Relaxed structures: Ama2 Sr2GeSe4(010) on Pm-3m BaSnO3(110)

1 cell of Sr2GeSe4(010) on 3 of BaSnO3(110), with [001] along [1-11]; the film is strained by −1.9% and −4.0% in the plane and +2.7% along its normal. The learned potential PET-MAD placed the film on the substrate, for up to three pairs of terminations. DFT then relaxed up to 6 Å on each side of the interface, with the rest of the substrate held and the rest of the film rigid, and the same atoms of each slab alone.

The interface (21 Ba, 8 Ge, 63 O, 32 Se, 21 Sn and 16 Sr atoms), relaxed in r2SCAN+rVV10:
161
Lattice="4.1233 5.8312 0 -8.2465 5.8312 0 0 0 56" pbc="T T F"
O -6.184 4.471 7.061
O -2.061 4.47 7.061
O 2.063 4.471 7.061
Ba -4.122 5.684 8.069
Ba 0.001 5.684 8.069
Ba -4.122 11.515 8.069
O 0.001 2.621 8.213
O -4.122 8.452 8.213
O 0.001 8.452 8.213
Sn -2.06 2.974 8.31
Sn 2.063 2.974 8.31
Sn -2.06 8.805 8.31
O -6.185 7.136 9.508
O -2.061 7.136 9.508
O 2.062 7.136 9.508
O -2.065 4.23 9.881
O 2.058 4.23 9.881
O -2.065 10.061 9.881
O -0.001 0.017 11.14
Sn -6.185 5.826 11.144
O -4.124 5.848 11.14
Sn -2.062 5.826 11.144
O -0.001 5.848 11.14
Sn 2.061 5.826 11.144
Ba -0.002 2.889 11.191
Ba -4.126 8.72 11.191
Ba -0.003 8.72 11.191
O -2.062 1.458 12.613
O -6.185 4.373 12.613
O -2.062 4.373 12.613
O 2.062 4.373 12.613
O -6.185 7.289 12.613
O -2.062 7.289 12.613
Ba 0 0 14.071
O -4.123 2.916 14.071
Sn -2.062 2.916 14.071
O 0 2.916 14.071
Sn 2.062 2.916 14.071
Ba -4.123 5.831 14.071
Ba 0 5.831 14.071
O -4.123 8.747 14.071
Sn -2.062 8.747 14.071
O -2.062 1.458 15.528
O -6.185 4.373 15.528
O -2.062 4.373 15.528
O 2.062 4.373 15.528
O -6.185 7.289 15.528
O -2.062 7.289 15.528
O 0 0 16.986
Ba -4.123 2.916 16.986
Ba 0 2.916 16.986
Sn -6.185 5.831 16.986
O -4.123 5.831 16.986
Sn -2.062 5.831 16.986
O 0 5.831 16.986
Sn 2.062 5.831 16.986
Ba -4.123 8.747 16.986
O -2.062 1.458 18.444
O -6.185 4.373 18.444
O -2.062 4.373 18.444
O 2.062 4.373 18.444
O -6.185 7.289 18.444
O -2.062 7.289 18.444
Ba 0 0 19.902
O -4.123 2.916 19.902
Sn -2.062 2.916 19.902
O 0 2.916 19.902
Sn 2.062 2.916 19.902
Ba -4.123 5.831 19.902
Ba 0 5.831 19.902
O -4.123 8.747 19.902
Sn -2.062 8.747 19.902
O -2.062 1.458 21.36
O -6.185 4.373 21.36
O -2.062 4.373 21.36
O 2.062 4.373 21.36
O -6.185 7.289 21.36
O -2.062 7.289 21.36
Ba -0.032 2.941 22.794
Sn -6.173 5.823 22.803
O -0.009 5.819 22.753
Sn 2.037 5.834 22.819
O -8.223 5.851 22.811
O -4.134 5.873 22.797
Ba -4.083 8.73 22.78
Ba -0.02 8.684 22.797
Sn -2.05 5.818 22.853
O 2.199 4.286 24.104
O -2.252 4.27 24.177
O -1.996 10.155 24.233
O -1.938 1.393 24.336
O -2.182 7.261 24.33
O -6.186 7.203 24.436
Sn 2.019 3.02 25.611
Ba -4.112 11.637 25.623
Sn -2.126 2.903 25.685
O -0.032 2.873 25.711
Ba -4.105 5.826 25.695
Sn -1.982 8.741 25.748
O -0.011 8.208 25.853
O -4.095 8.623 25.858
O -2.381 4.266 27.058
O 2.171 4.295 27.054
O -6.036 4.374 27.099
Ba -0.087 5.521 27.168
Sr -4.099 9.564 28.365
Se 2.906 6.635 28.546
Se -2.564 7.035 28.623
Sr -3.993 4.15 28.937
Se -6.053 7.874 30.113
Ge -0.153 2.096 30.216
Se -0.974 4.284 30.202
Ge -1.991 7.93 30.906
Se -2.572 10.189 30.87
Se 0.314 7.759 31.046
Sr 1.752 4.945 31.243
Se -0.652 1.18 32.338
Se -3.067 6.6 32.474
Sr -2.051 3.726 33.214
Sr -6.051 6.655 33.183
Se 1.005 3.641 33.978
Se -4.842 4.1 34.098
Sr -2.254 7.794 35.321
Se 1.128 7.153 35.575
Se -3.942 10.766 35.582
Ge 1.96 4.966 35.668
Ge -4.224 4.967 36.224
Se -1.88 4.939 36.311
Se -5.059 7.153 36.316
Sr -0.189 1.962 36.566
Se 1.339 4.101 37.796
Se -1.059 9.472 37.912
Sr 0.05 6.656 38.656
Sr -4.074 9.569 38.66
Se 3.066 6.557 39.402
Se -2.781 7.015 39.522
Sr -4.316 4.879 40.745
Se -0.934 4.238 40.999
Se -6.004 7.85 41.007
Ge -0.102 2.051 41.093
Ge -2.163 7.883 41.649
Se 0.182 7.854 41.736
Se -2.997 10.069 41.741
Sr 1.872 4.878 41.991
Se -0.722 1.185 43.221
Se -3.121 6.557 43.336
Sr -1.972 3.764 44.071
Sr -6.142 6.537 44.051
Se 1.058 3.627 44.867
Se -4.81 3.959 44.936
Sr -2.59 7.927 46.156
Se -3.854 10.785 46.172
Se 1.322 7.176 46.4
Ge 2.119 4.964 46.517
Ge -4.398 4.769 47.137
Se -2.007 4.905 47.166
Sr 0.103 1.997 47.314
Se -5.166 6.975 47.268
Se 1.703 4.186 48.735
Se -1.295 9.26 48.749
Sr -0.157 6.502 48.881

The strained slab of Ama2 Sr2GeSe4(010) alone (8 Ge, 32 Se and 16 Sr atoms), relaxed in r2SCAN+rVV10:
56
Lattice="4.1233 5.8312 0 -8.2465 5.8312 0 0 0 33.6" pbc="T T F"
Sr -4.303 9.351 6.561
Se 2.848 6.292 6.688
Se -2.436 7.051 6.716
Sr -4.061 4.879 8.127
Se -1.068 4.016 8.183
Ge -0.296 1.808 8.33
Se -6.142 7.769 8.311
Ge -2.031 7.842 8.933
Se -2.839 10.053 9.049
Sr 1.524 4.969 9.269
Se 0.252 7.841 9.259
Se -0.721 1.002 10.527
Se -3.094 6.497 10.585
Sr -2.049 3.583 11.401
Sr -6.123 6.636 11.393
Se 0.978 3.599 12.12
Se -4.87 4.058 12.24
Sr -2.281 7.752 13.463
Se 1.101 7.111 13.717
Se -3.969 10.724 13.724
Ge 1.933 4.924 13.81
Ge -4.251 4.925 14.366
Se -1.907 4.896 14.453
Se -5.086 7.111 14.459
Sr -0.217 1.92 14.709
Se 1.312 4.058 15.938
Se -1.086 9.43 16.054
Sr 0.022 6.614 16.798
Sr -4.101 9.527 16.803
Se 3.039 6.515 17.545
Se -2.808 6.973 17.664
Sr -4.343 4.836 18.887
Se -0.961 4.196 19.142
Se -6.031 7.808 19.149
Ge -0.129 2.009 19.235
Ge -2.189 7.84 19.791
Se 0.155 7.812 19.878
Se -3.024 10.026 19.883
Sr 1.845 4.836 20.133
Se -0.749 1.143 21.363
Se -3.148 6.514 21.478
Sr -1.999 3.722 22.213
Sr -6.169 6.495 22.193
Se 1.031 3.585 23.009
Se -4.837 3.916 23.078
Sr -2.617 7.885 24.298
Se -3.881 10.743 24.314
Se 1.295 7.133 24.542
Ge 2.091 4.921 24.659
Ge -4.425 4.727 25.279
Se -2.034 4.862 25.308
Se -5.193 6.933 25.41
Sr 0.076 1.955 25.456
Se 1.676 4.144 26.878
Se -1.322 9.218 26.891
Sr -0.184 6.459 27.023
